Relaxed structures from a DFT study of these cases:
- an O vacancy with added H near the interface of amorphous Al2O3 on β-Ga2O3(-201)
- an O vacancy near the interface of amorphous Al2O3 on β-Ga2O3(-201)

They can include metastable forms and reference structures, such as a clean host or a free molecule. Learned potentials proposed many of the starting structures, and made any amorphous part.

A periodic cell (Al48Ga60HO162, charge +1), relaxed in r2SCAN:
271
Lattice="10.5862 0 0 0.3246 10.5813 0 0 0 25.3893" pbc="T T T"
Al 0.457 9.936 0.026
Ga 5.968 8.68 0.121
Ga 3.675 6.66 0.209
Ga 9.876 2.258 0.342
Ga 7.825 0.142 0.416
Ga 1.685 4.238 0.435
O 3.372 4.859 0.827
O 5.442 6.944 0.791
O 7.596 9.08 1.046
O 0.979 2.678 1.094
O 0.391 5.517 1.077
O 4.759 9.951 1.106
O 9.588 0.47 1.182
O 3.876 1.912 1.237
O 6.205 4.018 1.157
O 8.383 6.136 1.164
O 6.648 1.429 1.27
O 2.609 7.689 1.287
O 10.482 8.491 1.315
O 1.845 10.43 1.318
O 8.818 3.382 1.42
Ga 6.456 5.883 2.013
Ga 4.337 3.76 2.079
Ga 2.075 1.603 2.228
Ga 1.035 7.183 2.238
Ga 8.687 8.024 2.184
Ga 3.211 9.275 2.158
Ga 5.068 0.79 2.408
Ga 7.268 2.896 2.473
Ga 9.384 4.945 2.47
Ga 10.839 10.112 2.628
O 4.941 5.304 3.132
O 2.765 3.206 3.173
O 7.12 7.357 3.163
O 3.316 0.387 3.3
O 5.501 2.525 3.33
O 9.89 6.712 3.265
O 7.665 4.638 3.354
O 2.064 6.034 3.436
O 4.28 8.194 3.425
O 1.487 8.83 3.406
O 0.625 1.077 3.496
O 9.257 9.446 3.463
O 6.444 10.262 3.524
O 8.315 1.773 3.615
O 10.513 3.938 3.588
Ga 3.781 6.496 3.94
Ga 5.984 8.536 4.006
Ga 7.789 0.102 4.148
Ga 10.005 2.268 4.142
Ga 1.658 4.357 4.066
Ga 3.196 0.526 5.15
Ga 9.751 6.877 5.129
Ga 5.367 2.658 5.176
Ga 7.55 4.78 5.191
Ga 1.384 8.952 5.238
O 4.889 0.977 5.742
O 7.056 3.101 5.758
O 9.246 5.212 5.758
O 0.839 7.286 5.757
O 3.06 9.446 5.766
O 4.215 3.845 5.94
O 1.481 4.49 5.939
O 6.408 5.973 5.945
O 3.661 6.612 5.858
O 8.607 8.061 5.946
O 5.861 8.724 5.899
O 7.683 0.273 6.001
O 2.057 1.719 5.964
O 9.857 2.397 6.004
O 10.795 10.167 5.973
Ga 4.839 5.398 6.917
Ga 1.895 6.231 6.948
Ga 7.047 7.507 6.942
Ga 4.102 8.358 6.931
Ga 0.511 1.129 6.966
Ga 8.101 2.03 6.971
Ga 2.666 3.261 6.961
Ga 10.277 4.142 6.997
Ga 9.24 9.582 6.966
Ga 6.256 10.495 6.978
O 9.331 0.767 7.99
O 6.564 1.476 8.04
O 0.899 2.901 8
O 3.099 5.024 7.979
O 0.344 5.655 8.018
O 5.282 7.136 7.967
O 2.541 7.768 7.96
O 7.465 9.252 7.992
O 4.722 9.897 7.991
O 8.693 3.552 8.062
O 1.532 0.064 8.23
O 3.691 2.195 8.209
O 5.868 4.348 8.205
O 8.086 6.462 8.214
O 10.276 8.537 8.231
Ga 3.234 0.502 8.765
Ga 5.36 2.672 8.754
Ga 7.549 4.819 8.767
Ga 9.787 6.859 8.797
Ga 1.403 8.944 8.772
H 7.808 2.443 9.69
Ga 9.361 0.752 9.82
Ga 2.984 5.163 9.842
Ga 5.17 7.263 9.826
Ga 7.342 9.373 9.849
Ga 0.794 3.06 9.855
O 0.36 1.359 10.428
O 2.5 3.479 10.4
O 4.678 5.594 10.419
O 6.862 7.689 10.415
O 9.045 9.767 10.436
O 8.111 2.058 10.528
O 5.871 0.002 10.621
O 3.141 0.645 10.632
O 5.341 2.771 10.636
O 10.221 4.245 10.645
O 1.835 6.352 10.648
O 4.006 8.447 10.603
O 1.263 9.092 10.635
O 7.481 4.862 10.654
O 9.668 6.982 10.669
Ga 4.645 9.97 11.618
Ga 1.386 0.271 11.655
Ga 6.409 1.518 11.718
Ga 3.523 2.42 11.659
Ga 8.703 3.762 11.749
Ga 5.703 4.54 11.681
Ga 0.29 5.779 11.68
Ga 7.889 6.66 11.704
Ga 2.47 7.872 11.661
Ga 10.105 8.716 11.692
O 1.997 1.814 12.647
O 4.147 3.957 12.649
O 10.718 10.286 12.624
O 4.729 1.182 12.723
O 6.968 3.268 12.708
O 6.337 6.062 12.687
O 8.534 8.178 12.676
O 2.889 9.605 12.671
O 7.551 0.455 12.787
O 9.723 2.563 12.787
O 1.313 4.679 12.843
O 9.119 5.426 12.78
O 0.697 7.529 12.79
O 5.698 8.911 12.818
O 3.48 6.841 12.934
Ga 9.239 0.895 13.366
Ga 0.826 3.005 13.391
Ga 7.375 9.367 13.417
Ga 2.983 5.149 13.458
Ga 5.175 7.271 13.464
Al 2.796 9.73 14.449
Al 4.663 1.21 14.539
Al 6.895 3.378 14.534
Al 9.143 5.507 14.616
Al 0.572 7.643 14.616
O 4.456 10.146 14.929
O 6.303 1.754 14.97
O 8.557 3.874 15.044
O 1.298 0.254 15.134
O 0.197 5.973 15.111
O 9.087 0.983 15.185
O 0.731 2.918 15.211
O 5.676 4.53 15.192
O 2.173 8.234 15.166
O 7.268 9.506 15.248
O 2.889 5.051 15.262
O 8.013 6.686 15.311
O 5.34 7.376 15.305
O 3.523 2.313 15.354
O 9.988 8.759 15.397
Al 6.436 6.074 15.922
Al 1.85 1.719 16.014
Al 7.3 0.685 16.122
Al 4.065 3.898 16.102
Al 9.642 2.741 16.216
Al 5.561 9.058 16.166
Al 10.5 10.357 16.182
Al 8.461 8.3 16.435
Al 1.363 5.159 16.452
O 5.635 0.146 17.041
O 7.963 2.279 17.034
Al 2.343 8.314 16.982
O 0.109 1.383 17.119
O 10.476 4.179 17.181
O 8.719 10.211 17.237
O 1.5 6.785 17.34
O 6.747 8.09 17.334
O 3.953 9.055 17.254
O 2.648 4.17 17.425
O 6.936 5.248 17.388
O 1.041 9.469 17.449
O 2.604 1.04 17.546
O 5.094 3.517 17.657
O 9.309 7.189 17.701
Al 4.093 0.147 17.919
Al 6.974 3.402 18.089
Al 1.076 0.437 18.293
Al 8.214 5.936 18.367
Al 3.809 4.109 18.724
Al 0.325 7.412 18.696
Al 7.79 0.521 18.835
Al 10.217 4.094 18.919
O 8.464 4.243 18.981
Al 6.621 8.259 19.116
O 6.625 1.903 19.156
O 10.7 5.738 19.554
O 2.101 7.901 19.611
O 4.371 0.435 19.665
O 4.171 5.556 19.657
O 7.479 6.796 19.72
O 4.918 8.332 19.711
O 7.54 9.62 19.711
O 9.145 0.679 19.892
O 0.467 2.86 19.851
O 10.297 8.578 19.922
O 1.167 0.165 19.959
O 3.487 2.927 19.996
Al 3.603 7.168 20.116
Al 5.216 2.057 20.278
Al 1.94 3.058 20.819
Al 4.41 9.705 20.797
Al 10.528 1.266 20.908
Al 1.228 9.096 20.851
Al 9.055 9.592 20.874
O 5.814 3.711 20.963
Al 5.028 5.29 21.337
Al 0.325 5.811 21.305
Al 7.984 6.486 21.397
O 1.663 4.649 21.668
O 9.24 5.23 21.838
O 4.082 6.851 21.801
O 2.91 9.415 21.768
O 8.642 8.023 21.927
O 10.598 10.23 21.925
O 5.397 1.466 21.975
O 1.569 1.815 21.956
O 0.905 7.316 21.997
O 6.404 6.231 22.076
O 5.539 9.307 22.088
O 9.494 2.203 22.239
O 8.14 10.54 22.322
Al 6.156 0.059 22.749
Al 5.605 3.127 22.759
O 4.287 4.398 22.762
Al 5.479 7.632 22.827
Al 8.889 3.729 22.897
Al 9.257 0.64 23.216
Al 2.647 4.751 23.168
O 7.19 3.698 23.489
Al 3.098 9.402 23.558
Al 1.734 1.712 23.679
Al 0.975 7.364 23.731
Al 8.621 8.285 23.675
O 6.913 7.955 23.997
O 3.05 0.522 24.103
O 2.058 3.399 24.153
O 2.186 6.122 24.218
O 9.862 7.036 24.24
O 4.261 8.147 24.192
O 1.521 8.945 24.266
O 0.233 1.023 24.364
O 5.267 2.413 24.408
O 9.749 4.137 24.416
O 9.406 9.723 24.409
O 6.196 10.492 24.507
O 8.254 1.67 24.682
Al 4.483 0.969 25.141
Al 6.816 2.879 25.14
Al 9.577 5.654 25.295

A periodic cell (Al48Ga60HO162, net moment 1 μB), relaxed in r2SCAN:
271
Lattice="10.5862 0 0 0.3246 10.5813 0 0 0 25.3893" pbc="T T T"
Al 0.454 9.931 0.024
Ga 5.962 8.675 0.119
Ga 3.67 6.653 0.21
Ga 9.871 2.252 0.34
Ga 7.822 0.137 0.414
Ga 1.681 4.231 0.441
O 3.371 4.851 0.814
O 5.439 6.936 0.778
O 7.594 9.073 1.038
O 0.976 2.666 1.083
O 0.391 5.512 1.066
O 4.758 9.946 1.098
O 9.583 0.465 1.176
O 3.875 1.904 1.232
O 6.201 4.011 1.153
O 8.379 6.121 1.155
O 6.647 1.423 1.264
O 2.599 7.687 1.275
O 10.477 8.49 1.306
O 1.842 10.423 1.306
O 8.807 3.374 1.411
Ga 6.449 5.872 2.006
Ga 4.333 3.755 2.076
Ga 2.075 1.594 2.221
Ga 1.03 7.18 2.238
Ga 8.685 8.017 2.179
Ga 3.204 9.269 2.156
Ga 5.065 0.781 2.41
Ga 7.265 2.887 2.477
Ga 9.37 4.941 2.476
Ga 10.833 10.104 2.624
O 4.934 5.3 3.12
O 7.119 7.344 3.144
O 2.76 3.202 3.158
O 3.315 0.378 3.292
O 5.499 2.516 3.328
O 9.883 6.711 3.254
O 7.659 4.617 3.363
O 2.063 6.029 3.421
O 4.278 8.184 3.408
O 1.48 8.827 3.403
O 0.629 1.065 3.483
O 9.25 9.442 3.463
O 6.444 10.253 3.526
O 8.314 1.765 3.62
O 10.515 3.927 3.567
Ga 3.777 6.49 3.944
Ga 5.983 8.518 3.989
Ga 10.013 2.258 4.13
Ga 1.656 4.354 4.061
Ga 7.788 0.096 4.166
Ga 3.177 0.522 5.144
Ga 9.733 6.89 5.126
Ga 5.354 2.655 5.176
Ga 7.548 4.756 5.21
Ga 1.358 8.96 5.243
O 4.878 0.972 5.744
O 9.249 5.211 5.735
O 0.827 7.286 5.748
O 7.04 3.074 5.801
O 3.047 9.437 5.754
O 2.045 1.72 5.948
O 4.205 3.849 5.931
O 1.474 4.497 5.93
O 6.397 5.965 5.928
O 3.648 6.615 5.859
O 5.853 8.696 5.883
O 7.64 0.292 6.026
O 9.873 2.387 5.987
O 8.588 8.07 5.956
O 10.766 10.175 5.989
Ga 2.648 3.265 6.948
Ga 4.831 5.404 6.914
Ga 4.065 8.341 6.944
Ga 6.211 10.384 6.878
Ga 0.51 1.131 6.983
Ga 8.171 2.042 6.959
Ga 10.286 4.159 6.989
Ga 1.883 6.238 6.955
Ga 7.049 7.467 6.96
Ga 9.224 9.584 7.01
O 9.272 0.782 8.025
O 0.902 2.897 7.99
O 8.723 3.567 8.009
O 3.101 5.022 7.985
O 0.35 5.656 8.02
O 5.275 7.134 7.968
O 2.518 7.77 7.972
O 7.445 9.259 8.007
O 4.707 9.889 7.967
O 6.473 1.492 8.122
O 1.53 0.062 8.223
O 3.677 2.194 8.187
O 5.888 4.363 8.191
O 8.083 6.426 8.224
O 10.262 8.523 8.236
Ga 3.233 0.497 8.763
Ga 5.244 2.808 8.84
Ga 7.582 4.76 8.814
Ga 9.78 6.843 8.811
Ga 1.377 8.955 8.789
H 6.728 1.049 8.95
Ga 5.166 7.244 9.837
Ga 9.237 0.89 9.897
Ga 0.796 3.05 9.85
Ga 2.961 5.172 9.855
Ga 7.38 9.305 9.888
O 0.337 1.357 10.421
O 2.501 3.474 10.404
O 4.666 5.577 10.435
O 6.86 7.649 10.439
O 9.063 9.786 10.435
O 5.906 0.013 10.569
O 3.141 0.644 10.627
O 8.029 2.089 10.618
O 10.214 4.236 10.631
O 4.015 8.447 10.613
O 1.264 9.094 10.649
O 5.282 2.788 10.681
O 7.465 4.877 10.682
O 1.817 6.353 10.669
O 9.664 6.983 10.678
Ga 1.368 0.274 11.646
Ga 4.658 9.991 11.609
Ga 6.488 1.535 11.688
Ga 3.524 2.421 11.686
Ga 8.668 3.647 11.654
Ga 5.691 4.54 11.734
Ga 0.258 5.761 11.693
Ga 7.898 6.616 11.733
Ga 2.464 7.878 11.667
Ga 10.099 8.723 11.694
O 10.717 10.284 12.646
O 4.747 1.167 12.713
O 1.993 1.807 12.657
O 6.93 3.284 12.743
O 4.127 3.958 12.693
O 6.326 6.064 12.727
O 8.531 8.166 12.681
O 2.888 9.611 12.673
O 7.531 0.439 12.846
O 9.714 2.573 12.83
O 9.119 5.404 12.783
O 0.689 7.532 12.799
O 5.695 8.919 12.816
O 1.302 4.677 12.855
O 3.467 6.85 12.949
Ga 9.227 0.896 13.365
Ga 0.82 3.002 13.398
Ga 7.375 9.346 13.43
Ga 2.964 5.16 13.471
Ga 5.162 7.284 13.466
Al 2.793 9.73 14.444
Al 4.669 1.205 14.523
Al 6.887 3.376 14.546
Al 9.139 5.49 14.607
Al 0.563 7.639 14.613
O 4.454 10.146 14.941
O 6.297 1.753 15.001
O 8.545 3.868 15.08
O 0.189 5.968 15.122
O 1.297 0.247 15.151
O 9.085 0.982 15.198
O 0.737 2.919 15.227
O 5.666 4.526 15.214
O 2.167 8.233 15.166
O 2.881 5.053 15.278
O 8.012 6.675 15.321
O 5.334 7.376 15.313
O 7.264 9.489 15.266
O 3.526 2.305 15.357
O 9.986 8.754 15.405
Al 6.43 6.069 15.923
Al 1.856 1.717 16.016
Al 7.304 0.673 16.123
Al 4.062 3.893 16.102
Al 9.639 2.73 16.221
Al 5.56 9.052 16.172
Al 10.499 10.353 16.183
Al 8.458 8.291 16.434
Al 1.355 5.151 16.453
Al 2.34 8.307 16.974
O 5.641 0.129 17.064
O 0.107 1.375 17.131
O 7.967 2.255 17.07
O 10.471 4.173 17.191
O 8.721 10.198 17.242
O 1.502 6.779 17.348
O 6.744 8.076 17.342
O 3.948 9.047 17.262
O 2.64 4.158 17.433
O 6.925 5.243 17.397
O 1.039 9.457 17.457
O 2.605 1.035 17.552
O 5.088 3.507 17.668
O 9.307 7.185 17.707
Al 4.091 0.139 17.921
Al 6.968 3.398 18.096
Al 1.077 0.427 18.292
Al 8.205 5.935 18.366
Al 3.803 4.103 18.726
Al 0.323 7.413 18.693
Al 7.788 0.531 18.823
Al 10.21 4.095 18.923
O 8.457 4.246 18.991
Al 6.62 8.262 19.116
O 6.617 1.904 19.171
O 10.699 5.737 19.558
O 2.097 7.898 19.622
O 4.362 0.433 19.67
O 4.166 5.551 19.66
O 7.475 6.797 19.724
O 4.916 8.33 19.712
O 7.537 9.625 19.709
O 9.139 0.68 19.891
O 0.459 2.862 19.86
O 10.293 8.577 19.923
O 1.163 0.163 19.96
O 3.481 2.927 20.004
Al 3.601 7.165 20.114
Al 5.207 2.055 20.281
Al 1.933 3.057 20.823
Al 4.405 9.702 20.797
Al 10.522 1.265 20.905
Al 1.223 9.094 20.852
Al 9.049 9.595 20.868
O 5.808 3.71 20.968
Al 5.023 5.288 21.339
Al 0.321 5.811 21.307
Al 7.981 6.486 21.397
O 1.659 4.649 21.671
O 9.235 5.229 21.838
O 4.081 6.851 21.8
O 2.907 9.415 21.769
O 8.637 8.024 21.926
O 10.593 10.23 21.922
O 5.389 1.464 21.978
O 1.565 1.812 21.958
O 0.898 7.317 21.999
O 6.401 6.228 22.077
O 5.539 9.305 22.083
O 9.489 2.201 22.235
O 8.137 10.543 22.315
Al 6.153 0.058 22.745
Al 5.601 3.125 22.762
O 4.284 4.398 22.765
Al 5.476 7.632 22.826
Al 8.885 3.726 22.895
Al 9.252 0.637 23.214
Al 2.643 4.748 23.172
O 7.187 3.695 23.488
Al 3.094 9.4 23.559
Al 1.731 1.709 23.681
Al 0.971 7.361 23.733
Al 8.618 8.279 23.676
O 6.91 7.952 23.993
O 3.048 0.521 24.101
O 2.055 3.395 24.152
O 2.185 6.123 24.21
O 9.858 7.029 24.238
O 4.26 8.15 24.185
O 1.516 8.943 24.26
O 0.229 1.017 24.358
O 5.267 2.409 24.408
O 9.747 4.131 24.409
O 9.403 9.718 24.403
O 6.195 10.489 24.5
O 8.251 1.662 24.674
Al 4.484 0.962 25.142
Al 6.816 2.873 25.144
Al 9.576 5.644 25.294

A periodic cell (Al48Ga60HO162, net moment 1 μB), relaxed in r2SCAN:
271
Lattice="10.5862 0 0 0.3246 10.5813 0 0 0 25.3893" pbc="T T T"
Al 0.463 9.938 0.019
Ga 5.975 8.684 0.115
Ga 3.681 6.664 0.204
Ga 9.881 2.26 0.331
Ga 7.833 0.147 0.405
Ga 1.691 4.237 0.435
O 3.381 4.862 0.805
O 5.45 6.948 0.776
O 7.607 9.083 1.031
O 0.983 2.674 1.081
O 6.212 4.023 1.131
O 0.398 5.516 1.061
O 8.393 6.145 1.141
O 4.768 9.95 1.084
O 9.592 0.475 1.171
O 6.657 1.435 1.249
O 3.878 1.911 1.213
O 2.612 7.695 1.276
O 10.493 8.5 1.301
O 1.85 10.431 1.304
O 8.825 3.386 1.404
Ga 6.465 5.888 2.001
Ga 4.344 3.767 2.062
Ga 2.086 1.603 2.212
Ga 1.045 7.191 2.242
Ga 8.696 8.026 2.172
Ga 3.223 9.276 2.15
Ga 5.081 0.791 2.386
Ga 7.272 2.907 2.458
Ga 9.398 4.951 2.454
Ga 10.848 10.112 2.615
O 2.769 3.212 3.147
O 4.946 5.311 3.118
O 7.13 7.362 3.15
O 9.902 6.721 3.243
O 3.329 0.382 3.266
O 5.497 2.534 3.292
O 7.668 4.662 3.315
O 2.075 6.035 3.428
O 4.288 8.195 3.416
O 1.489 8.839 3.41
O 0.638 1.07 3.493
O 9.27 9.449 3.459
O 6.456 10.26 3.501
O 8.316 1.778 3.599
O 10.524 3.934 3.573
Ga 3.79 6.498 3.955
Ga 5.993 8.534 4.008
Ga 7.795 0.102 4.143
Ga 10.009 2.265 4.119
Ga 1.67 4.357 4.068
Ga 3.232 0.523 5.112
Ga 5.332 2.696 5.135
Ga 7.54 4.854 5.149
Ga 9.753 6.895 5.112
Ga 1.368 8.981 5.247
O 4.913 0.995 5.692
O 7.032 3.16 5.664
O 9.255 5.218 5.709
O 0.831 7.311 5.754
O 3.048 9.474 5.761
O 2.126 1.774 5.894
O 4.211 3.892 5.915
O 1.478 4.505 5.938
O 6.388 6.012 5.927
O 3.653 6.636 5.87
O 8.59 8.062 5.934
O 5.855 8.743 5.896
O 7.709 0.293 5.995
O 9.868 2.345 6.002
O 10.786 10.201 6.053
Ga 8.071 2.153 6.844
Ga 0.642 1.176 6.873
Ga 4.85 5.412 6.943
Ga 4.084 8.372 6.943
Ga 6.232 10.486 6.939
Ga 2.702 3.301 6.973
Ga 10.293 4.177 6.982
Ga 1.895 6.262 6.959
Ga 7.038 7.504 6.971
Ga 9.214 9.55 6.974
O 6.561 1.473 7.963
O 0.908 2.885 7.969
O 8.716 3.584 7.963
O 3.104 5.04 7.987
O 0.351 5.671 8.016
O 5.271 7.141 7.979
O 2.516 7.81 7.961
O 7.438 9.236 7.998
O 4.702 9.919 7.969
O 1.51 0.113 8.218
O 8.961 0.717 8.228
O 3.729 2.206 8.193
O 5.897 4.327 8.193
O 8.084 6.434 8.216
O 10.251 8.542 8.24
H 7.962 0.783 8.356
Ga 3.231 0.527 8.77
Ga 5.405 2.661 8.798
Ga 7.578 4.769 8.806
Ga 9.776 6.856 8.813
Ga 1.37 8.989 8.781
Ga 0.786 3.047 9.836
Ga 5.167 7.247 9.849
Ga 2.977 5.152 9.861
Ga 7.344 9.336 9.875
Ga 9.237 0.869 10.118
O 0.361 1.348 10.417
O 2.489 3.462 10.395
O 4.672 5.578 10.435
O 6.861 7.663 10.437
O 9.031 9.749 10.491
O 3.132 0.64 10.633
O 10.205 4.224 10.626
O 4.009 8.442 10.621
O 1.261 9.095 10.645
O 6.2 10.577 10.611
O 8.033 2.111 10.685
O 5.297 2.772 10.66
O 7.468 4.885 10.678
O 1.823 6.338 10.668
O 9.666 6.974 10.683
Ga 4.655 9.979 11.623
Ga 1.384 0.267 11.661
Ga 6.468 1.53 11.684
Ga 3.53 2.414 11.665
Ga 8.66 3.668 11.69
Ga 5.695 4.529 11.717
Ga 0.262 5.746 11.681
Ga 7.887 6.62 11.729
Ga 2.461 7.869 11.661
Ga 10.093 8.7 11.716
O 10.698 10.301 12.623
O 4.739 1.17 12.721
O 2 1.805 12.661
O 4.123 3.955 12.67
O 6.321 6.059 12.72
O 8.53 8.142 12.713
O 2.884 9.605 12.682
O 9.72 2.57 12.839
O 6.92 3.299 12.758
O 9.117 5.394 12.783
O 0.693 7.533 12.803
O 5.687 8.909 12.836
O 7.523 0.439 12.856
O 1.298 4.673 12.854
O 3.462 6.845 12.951
Ga 9.217 0.9 13.386
Ga 0.826 2.996 13.403
Ga 7.371 9.341 13.429
Ga 2.965 5.151 13.463
Ga 5.159 7.27 13.473
Al 4.667 1.208 14.526
Al 2.795 9.727 14.453
Al 6.879 3.381 14.553
Al 9.135 5.487 14.609
Al 0.567 7.634 14.619
O 4.454 10.149 14.949
O 6.294 1.757 15.011
O 1.294 0.244 15.149
O 8.54 3.865 15.088
O 0.186 5.965 15.122
O 9.082 0.982 15.211
O 0.737 2.917 15.231
O 5.659 4.531 15.22
O 2.17 8.23 15.173
O 2.876 5.047 15.271
O 8.009 6.67 15.326
O 5.33 7.373 15.319
O 7.264 9.487 15.268
O 3.524 2.307 15.36
O 9.988 8.752 15.405
Al 6.427 6.071 15.933
Al 1.855 1.713 16.015
Al 7.301 0.669 16.126
Al 4.059 3.894 16.104
Al 9.639 2.728 16.228
Al 5.561 9.05 16.172
Al 10.494 10.348 16.193
Al 1.355 5.148 16.45
Al 8.457 8.289 16.431
Al 2.343 8.304 16.981
O 5.646 0.125 17.07
O 0.109 1.372 17.134
O 7.971 2.247 17.084
O 10.472 4.172 17.192
O 8.725 10.193 17.242
O 1.5 6.776 17.345
O 6.745 8.072 17.341
O 3.95 9.046 17.264
O 2.643 4.165 17.434
O 6.924 5.24 17.403
O 2.606 1.033 17.549
O 1.039 9.454 17.46
O 5.089 3.504 17.67
O 9.307 7.184 17.705
Al 4.093 0.139 17.92
Al 6.969 3.399 18.102
Al 1.08 0.425 18.292
Al 8.206 5.936 18.367
Al 3.806 4.109 18.726
Al 0.323 7.415 18.688
Al 7.793 0.539 18.819
Al 10.213 4.099 18.924
O 8.46 4.249 18.994
Al 6.626 8.268 19.114
O 6.619 1.907 19.175
O 10.703 5.741 19.555
O 2.103 7.903 19.613
O 4.362 0.439 19.667
O 4.171 5.559 19.655
O 7.478 6.802 19.723
O 4.922 8.336 19.71
O 7.542 9.631 19.705
O 9.146 0.684 19.886
O 0.464 2.866 19.858
O 10.297 8.58 19.919
O 1.169 0.165 19.96
O 3.483 2.933 20.003
Al 3.606 7.172 20.109
Al 5.206 2.059 20.276
Al 1.936 3.064 20.821
Al 1.228 9.095 20.849
Al 4.409 9.707 20.794
Al 10.529 1.269 20.9
Al 9.055 9.601 20.862
O 5.81 3.717 20.959
Al 5.028 5.296 21.334
Al 0.327 5.819 21.303
Al 7.986 6.492 21.395
O 1.662 4.656 21.668
O 9.242 5.237 21.834
O 4.086 6.857 21.795
O 2.912 9.418 21.764
O 8.643 8.03 21.921
O 10.599 10.234 21.919
O 5.392 1.47 21.971
O 1.571 1.817 21.953
O 0.907 7.326 21.991
O 6.406 6.234 22.075
O 5.543 9.312 22.08
O 9.497 2.207 22.229
O 8.143 10.549 22.31
Al 6.16 0.065 22.737
Al 5.607 3.133 22.751
O 4.289 4.405 22.759
Al 5.482 7.637 22.822
Al 8.892 3.732 22.887
Al 9.26 0.644 23.207
Al 2.649 4.755 23.168
O 7.194 3.7 23.475
Al 3.103 9.405 23.552
Al 1.739 1.715 23.675
Al 0.98 7.37 23.725
Al 8.626 8.289 23.669
O 6.918 7.96 23.988
O 3.055 0.526 24.091
O 2.062 3.401 24.148
O 2.189 6.13 24.206
O 9.868 7.041 24.228
O 4.265 8.152 24.181
O 1.525 8.951 24.256
O 0.238 1.024 24.353
O 5.272 2.417 24.395
O 9.754 4.141 24.399
O 9.411 9.727 24.398
O 6.204 10.498 24.492
O 8.261 1.672 24.665
Al 4.489 0.97 25.127
Al 6.82 2.881 25.128
Al 9.585 5.657 25.282
